Relaxed surfaces of ReGa2Ge (P42nm)

Miller indices refer to the conventional cell with roughly a = 6.6 Å, c = 6.8 Å. A slab's termination, or an adsorbate's site, needn't be the most stable one. Unless it was free, the lattice is the bulk crystal's, which may come from another functional.

A (100) slab (32 Ga, 16 Ge and 16 Re atoms), relaxed in RPBE:
64
Lattice="6.8441 0 0 0 13.352 0 0 0 27.872" pbc="T T F"
Ga 1.447 6.943 7.362
Ga 5.371 0.301 7.637
Ge 5.162 4.09 8.331
Ga 1.779 4.16 8.285
Ge 5.358 10.753 8.308
Ga 1.96 10.876 8.28
Re 0.035 2.314 8.361
Re 0.257 9.043 8.364
Ge 2.008 0.833 9.101
Ga 5.229 7.486 9.139
Re 3.717 12.31 9.408
Re 3.501 5.553 9.487
Ge 2.078 7.833 9.675
Ga 5.304 1.247 9.981
Ga 3.423 3.3 10.633
Ga 0.197 3.357 10.589
Ga 0.154 9.973 10.61
Ga 3.665 10.059 10.639
Ga 5.195 5.656 11.549
Ge 1.974 5.645 11.608
Ga 5.207 12.274 11.608
Ge 1.975 12.395 11.612
Re 3.552 1.03 11.712
Re 3.608 7.754 11.655
Ga 1.731 2.278 12.915
Ge 5.383 2.3 12.928
Re 0.139 4.408 12.857
Ge 5.467 8.945 12.873
Ga 1.826 8.979 12.925
Re 0.188 11.076 12.863
Ga 0.121 6.682 13.925
Ga 3.567 6.69 13.904
Ga 0.121 13.346 13.947
Ga 3.567 13.338 13.968
Ge 5.383 4.376 14.944
Ga 1.826 11.049 14.947
Re 0.139 2.268 15.015
Ga 1.731 4.398 14.957
Re 0.188 8.952 15.009
Ge 5.467 11.083 14.999
Re 3.552 5.646 16.16
Re 3.608 12.274 16.217
Ge 1.974 1.031 16.264
Ga 5.195 1.02 16.323
Ge 1.975 7.633 16.26
Ga 5.207 7.754 16.264
Ga 3.423 3.376 17.239
Ga 3.665 9.969 17.233
Ga 0.197 3.319 17.283
Ga 0.154 10.055 17.262
Ga 5.304 5.429 17.891
Ge 2.078 12.195 18.197
Re 3.501 1.123 18.385
Re 3.717 7.718 18.464
Ga 5.229 12.542 18.733
Ge 2.008 5.843 18.771
Ge 5.162 2.586 19.541
Re 0.035 4.362 19.511
Re 0.257 10.985 19.508
Ga 1.779 2.516 19.587
Ga 1.96 9.152 19.592
Ge 5.358 9.275 19.564
Ga 5.371 6.375 20.235
Ga 1.447 13.085 20.51

A (100) slab with N added as an adsorbate (32 Ga, 16 Ge, 1 N and 16 Re atoms), relaxed in RPBE with the first 46 atoms held:
65
Lattice="6.8441 0 0 0 13.352 0 0 0 27.872" pbc="T T F"
Ga 1.447 6.943 6.112
Ga 5.371 0.301 6.387
Ga 1.779 4.16 7.035
Ga 1.96 10.876 7.03
Re 0.035 2.314 7.111
Ge 5.162 4.09 7.081
Re 0.257 9.043 7.114
Ge 5.358 10.753 7.058
Ge 2.008 0.833 7.851
Ga 5.229 7.486 7.889
Re 3.501 5.553 8.237
Re 3.717 12.31 8.158
Ge 2.078 7.833 8.425
Ga 5.304 1.247 8.731
Ga 0.197 3.357 9.339
Ga 3.423 3.3 9.383
Ga 0.154 9.973 9.36
Ga 3.665 10.059 9.389
Ga 5.195 5.656 10.299
Ge 1.974 5.645 10.358
Re 3.608 7.754 10.405
Ga 5.207 12.274 10.358
Ge 1.975 12.395 10.362
Re 3.552 1.03 10.462
Re 0.139 4.408 11.607
Ge 5.467 8.945 11.623
Re 0.188 11.076 11.613
Ga 1.731 2.278 11.665
Ge 5.383 2.3 11.678
Ga 1.826 8.979 11.675
Ga 0.121 6.682 12.675
Ga 3.567 6.69 12.654
Ga 0.121 13.346 12.697
Ga 3.567 13.338 12.718
Ga 1.731 4.398 13.707
Ge 5.383 4.376 13.694
Ga 1.826 11.049 13.697
Ge 5.467 11.083 13.749
Re 0.139 2.268 13.765
Re 0.188 8.952 13.759
Re 3.552 5.646 14.91
Ge 1.974 1.031 15.014
Ge 1.975 7.633 15.01
Ga 5.207 7.754 15.014
Re 3.608 12.274 14.967
Ga 5.195 1.02 15.073
Ga 0.104 3.253 16.03
Ga 3.468 3.365 15.967
Ga 3.484 9.978 15.958
Ga 0.204 10.09 15.991
Ga 5.332 5.505 16.689
Ga 5.129 12.203 17.029
Re 3.531 1.15 17.087
Ge 2.002 5.695 17.195
Re 3.641 7.727 17.216
Ge 2.057 12.437 17.331
Re 0.162 10.996 18.244
Ge 5.402 2.303 18.272
Ga 1.82 2.537 18.259
Ge 5.289 9.32 18.272
Re 0.047 4.481 18.381
Ga 1.904 9.174 18.353
Ga 4.84 6.524 19.097
Ga 6.392 13.308 19.185
N 6.278 5.429 19.77

A (100) slab with O added as an adsorbate (32 Ga, 16 Ge, 1 O and 16 Re atoms), relaxed in RPBE with the first 46 atoms held:
65
Lattice="6.8441 0 0 0 13.352 0 0 0 27.872" pbc="T T F"
Ga 1.447 6.943 6.112
Ga 5.371 0.301 6.387
Ga 1.779 4.16 7.035
Ga 1.96 10.876 7.03
Re 0.035 2.314 7.111
Ge 5.162 4.09 7.081
Re 0.257 9.043 7.114
Ge 5.358 10.753 7.058
Ge 2.008 0.833 7.851
Ga 5.229 7.486 7.889
Re 3.501 5.553 8.237
Re 3.717 12.31 8.158
Ge 2.078 7.833 8.425
Ga 5.304 1.247 8.731
Ga 0.197 3.357 9.339
Ga 3.423 3.3 9.383
Ga 0.154 9.973 9.36
Ga 3.665 10.059 9.389
Ga 5.195 5.656 10.299
Ge 1.974 5.645 10.358
Re 3.608 7.754 10.405
Ga 5.207 12.274 10.358
Ge 1.975 12.395 10.362
Re 3.552 1.03 10.462
Re 0.139 4.408 11.607
Ge 5.467 8.945 11.623
Re 0.188 11.076 11.613
Ga 1.731 2.278 11.665
Ge 5.383 2.3 11.678
Ga 1.826 8.979 11.675
Ga 0.121 6.682 12.675
Ga 3.567 6.69 12.654
Ga 0.121 13.346 12.697
Ga 3.567 13.338 12.718
Ga 1.731 4.398 13.707
Ge 5.383 4.376 13.694
Ga 1.826 11.049 13.697
Ge 5.467 11.083 13.749
Re 0.139 2.268 13.765
Re 0.188 8.952 13.759
Re 3.552 5.646 14.91
Ge 1.974 1.031 15.014
Ge 1.975 7.633 15.01
Ga 5.207 7.754 15.014
Re 3.608 12.274 14.967
Ga 5.195 1.02 15.073
Ga 0.148 3.388 15.986
Ga 3.457 3.356 15.967
Ga 0.122 9.992 16.022
Ga 3.578 9.998 15.951
Ga 5.141 5.51 16.894
Re 3.596 7.805 17.103
Ge 1.993 12.311 17.12
Ga 5.213 12.302 17.13
Re 3.563 1.071 17.154
Ge 2.012 5.798 17.362
Re 0.098 4.317 18.22
Ga 1.878 9.16 18.248
Ga 1.853 2.534 18.317
Ge 5.266 2.533 18.257
Ge 5.392 9.081 18.25
Re 0.19 11.067 18.496
Ga 6.084 6.535 19.172
Ga 3.446 0.077 19.767
O 0.174 11.732 20.09

A (100) slab with O added as an adsorbate (32 Ga, 16 Ge, 1 O and 16 Re atoms), relaxed in RPBE with the first 46 atoms held:
65
Lattice="6.8441 0 0 0 13.352 0 0 0 27.872" pbc="T T F"
Ga 1.447 6.943 6.112
Ga 5.371 0.301 6.387
Ga 1.779 4.16 7.035
Ga 1.96 10.876 7.03
Re 0.035 2.314 7.111
Ge 5.162 4.09 7.081
Re 0.257 9.043 7.114
Ge 5.358 10.753 7.058
Ge 2.008 0.833 7.851
Ga 5.229 7.486 7.889
Re 3.501 5.553 8.237
Re 3.717 12.31 8.158
Ge 2.078 7.833 8.425
Ga 5.304 1.247 8.731
Ga 0.197 3.357 9.339
Ga 3.423 3.3 9.383
Ga 0.154 9.973 9.36
Ga 3.665 10.059 9.389
Ga 5.195 5.656 10.299
Ge 1.974 5.645 10.358
Re 3.608 7.754 10.405
Ga 5.207 12.274 10.358
Ge 1.975 12.395 10.362
Re 3.552 1.03 10.462
Re 0.139 4.408 11.607
Ge 5.467 8.945 11.623
Re 0.188 11.076 11.613
Ga 1.731 2.278 11.665
Ge 5.383 2.3 11.678
Ga 1.826 8.979 11.675
Ga 0.121 6.682 12.675
Ga 3.567 6.69 12.654
Ga 0.121 13.346 12.697
Ga 3.567 13.338 12.718
Ga 1.731 4.398 13.707
Ge 5.383 4.376 13.694
Ga 1.826 11.049 13.697
Ge 5.467 11.083 13.749
Re 0.139 2.268 13.765
Re 0.188 8.952 13.759
Re 3.552 5.646 14.91
Ge 1.974 1.031 15.014
Ge 1.975 7.633 15.01
Ga 5.207 7.754 15.014
Re 3.608 12.274 14.967
Ga 5.195 1.02 15.073
Ga 0.122 3.254 16.033
Ga 3.501 3.358 15.963
Ga 3.482 9.981 15.97
Ga 0.206 10.092 15.993
Ga 5.345 5.521 16.681
Re 3.529 1.144 17.077
Ge 1.964 5.665 17.127
Ga 5.126 12.224 17.065
Re 3.639 7.719 17.209
Ge 2.066 12.428 17.338
Ga 1.806 2.521 18.234
Re 0.168 10.982 18.243
Ge 5.428 2.245 18.296
Re 0.06 4.44 18.313
Ge 5.283 9.324 18.276
Ga 1.915 9.181 18.364
Ga 4.805 6.507 19.11
Ga 6.466 13.279 19.235
O 6.161 5.342 19.801

A (100) slab (32 Ga, 16 Ge and 16 Re atoms), relaxed in RPBE with the first 46 atoms held:
64
Lattice="6.8441 0 0 0 13.352 0 0 0 27.872" pbc="T T F"
Ga 1.447 6.943 6.112
Ga 5.371 0.301 6.387
Ga 1.779 4.16 7.035
Ga 1.96 10.876 7.03
Re 0.035 2.314 7.111
Ge 5.162 4.09 7.081
Re 0.257 9.043 7.114
Ge 5.358 10.753 7.058
Ge 2.008 0.833 7.851
Ga 5.229 7.486 7.889
Re 3.501 5.553 8.237
Re 3.717 12.31 8.158
Ge 2.078 7.833 8.425
Ga 5.304 1.247 8.731
Ga 0.197 3.357 9.339
Ga 3.423 3.3 9.383
Ga 0.154 9.973 9.36
Ga 3.665 10.059 9.389
Ga 5.195 5.656 10.299
Ge 1.974 5.645 10.358
Re 3.608 7.754 10.405
Ga 5.207 12.274 10.358
Ge 1.975 12.395 10.362
Re 3.552 1.03 10.462
Re 0.139 4.408 11.607
Ge 5.467 8.945 11.623
Re 0.188 11.076 11.613
Ga 1.731 2.278 11.665
Ge 5.383 2.3 11.678
Ga 1.826 8.979 11.675
Ga 0.121 6.682 12.675
Ga 3.567 6.69 12.654
Ga 0.121 13.346 12.697
Ga 3.567 13.338 12.718
Ga 1.731 4.398 13.707
Ge 5.383 4.376 13.694
Ga 1.826 11.049 13.697
Ge 5.467 11.083 13.749
Re 0.139 2.268 13.765
Re 0.188 8.952 13.759
Re 3.552 5.646 14.91
Ge 1.974 1.031 15.014
Ge 1.975 7.633 15.01
Ga 5.207 7.754 15.014
Re 3.608 12.274 14.967
Ga 5.195 1.02 15.073
Ga 0.191 3.31 16.037
Ga 3.452 3.375 15.992
Ga 3.502 9.972 15.978
Ga 0.234 10.059 16.009
Ga 5.335 5.427 16.624
Ga 5.183 12.177 16.95
Re 3.569 1.128 17.109
Re 3.688 7.719 17.219
Ge 2.055 12.442 17.35
Ge 1.983 5.862 17.572
Ga 1.847 2.509 18.285
Re 0.066 4.36 18.267
Ge 5.326 9.254 18.313
Re 0.175 10.991 18.255
Ge 5.252 2.489 18.36
Ga 1.952 9.18 18.379
Ga 5.341 6.348 18.965
Ga 6.039 13.198 19.222
